Relaxed point defects in DyNbO4 (I41/a)

Each is one defect in a periodic cell, named by the atoms that it adds and removes. Nearby atoms may have rearranged, and its site needn't be the most stable one. Unless it was free, the lattice is the bulk crystal's, which may come from another functional.

One interstitial P atom (Dy10Nb10O40P, charge +2, atomic moments summing to 0.9 μB), loosely relaxed in r2SCAN:
61
Lattice="7.7867 2.5956 -5.4826 -2.5956 7.7867 -5.4826 7.7867 2.5956 5.4826" pbc="T T T"
O 6.751 7.855 -8.483
O 4.112 7.909 -7.843
O 6.115 10.329 -7.787
Dy 7.821 6.423 -6.845
Nb 5.247 9.026 -6.767
O 9.238 9.684 -5.97
O 1.32 8.093 -5.793
O 6.541 8.055 -5.718
O 3.986 7.445 -5.197
O -1.283 7.516 -5.054
O 6.531 10.64 -5.086
O 6.616 5.581 -5.025
P 10.265 8.849 -4.988
O 11.739 10.986 -4.982
O 9.348 7.488 -4.935
Dy 2.596 3.755 -4.189
Nb -0.051 6.379 -4.191
Dy 2.699 9.112 -4.213
Dy 7.769 3.879 -4.083
Nb 5.321 6.576 -4.135
Nb 10.521 6.127 -3.932
Dy 7.648 9.115 -3.892
Nb 10.375 11.721 -3.901
O 4.135 5.356 -3.175
O 6.056 2.808 -3.105
O 1.038 7.609 -3.137
O 11.408 7.627 -3.141
O 9.384 4.989 -2.986
O 6.128 7.853 -2.991
O 9.257 10.473 -2.918
O 1.544 4.939 -2.551
O 11.896 5.125 -2.505
O 3.613 8.072 -2.474
O 3.556 2.626 -2.371
O 6.76 5.325 -2.357
O 8.743 7.693 -2.318
O 13.847 7.994 -2.293
O 6.771 10.395 -2.261
Nb 2.594 6.489 -2.174
Nb 12.972 6.497 -1.544
Dy 5.179 3.982 -1.388
Dy 10.381 9.033 -1.357
Nb 2.659 1.277 -1.345
Dy 10.398 3.754 -1.337
Nb 7.753 6.499 -1.252
Dy 5.136 9.188 -1.301
O 14.27 5.707 -0.461
O 3.693 5.766 -0.493
O 6.576 2.352 -0.365
O 11.673 7.301 -0.434
O 9.02 5.38 -0.329
O 1.462 2.342 -0.25
O 6.517 7.585 -0.233
O 4.003 2.945 0.311
O 6.412 4.994 0.326
O 9.071 8.024 0.3
O 11.681 4.624 0.384
Nb 7.76 3.937 1.221
Dy 5.201 6.621 1.448
O 6.717 2.833 2.349
O 8.678 5.09 2.366

One interstitial P atom (Dy10Nb10O40P, charge +4, atomic moments summing to 0.9 μB), loosely relaxed in r2SCAN:
61
Lattice="7.7867 2.5956 -5.4826 -2.5956 7.7867 -5.4826 7.7867 2.5956 5.4826" pbc="T T T"
O 6.801 7.883 -8.448
O 4.163 7.939 -7.787
O 6.159 10.34 -7.812
Dy 7.757 6.469 -6.825
Nb 5.232 9.076 -6.753
O 1.392 8.191 -5.943
O 9.356 9.807 -5.948
O 6.446 7.976 -5.694
O 6.409 5.356 -5.11
O 1.284 5.541 -5.141
O 3.904 7.439 -5.138
O -1.216 7.626 -5.109
O 6.564 10.643 -5.112
O 9.286 7.723 -4.892
O 11.474 10.448 -4.89
P 10.38 9.085 -4.815
Dy 2.487 3.808 -4.168
Nb -0.037 6.458 -4.151
Nb 5.228 6.52 -4.153
Dy 2.698 9.172 -4.166
Dy 7.783 3.892 -4.026
Nb 10.396 6.261 -4.042
Dy 7.58 9.007 -3.99
Nb 10.363 11.909 -4.042
O 11.171 8.178 -3.574
O 9.589 9.992 -3.574
O 4.128 5.274 -3.138
O 1.059 7.707 -3.139
O 6.126 2.749 -3.025
O 9.442 5.037 -3.027
O 6.171 7.694 -2.965
O 3.662 2.294 -2.54
O 1.527 4.951 -2.498
O 11.907 5.489 -2.539
O 3.658 8.031 -2.494
O 6.815 5.234 -2.332
O 8.813 7.63 -2.307
O 13.792 7.845 -2.248
O 6.967 10.327 -2.249
Nb 2.594 6.49 -2.086
Dy 10.4 3.792 -1.358
Dy 5.171 3.994 -1.358
Dy 10.382 9.083 -1.378
Nb 2.575 1.322 -1.259
Nb 7.739 6.497 -1.271
Nb 12.995 6.464 -1.263
Dy 5.219 9.107 -1.342
O 3.618 5.768 -0.465
O 11.586 7.381 -0.457
O 6.579 2.379 -0.301
O 8.993 5.409 -0.305
O 1.424 2.526 -0.174
O 14.146 5.262 -0.173
O 6.528 7.6 -0.21
O 3.915 2.983 0.288
O 11.654 4.804 0.29
O 6.41 4.933 0.369
Nb 7.785 3.894 1.246
Dy 5.393 6.568 1.492
O 6.884 2.74 2.445
O 8.681 5.054 2.441
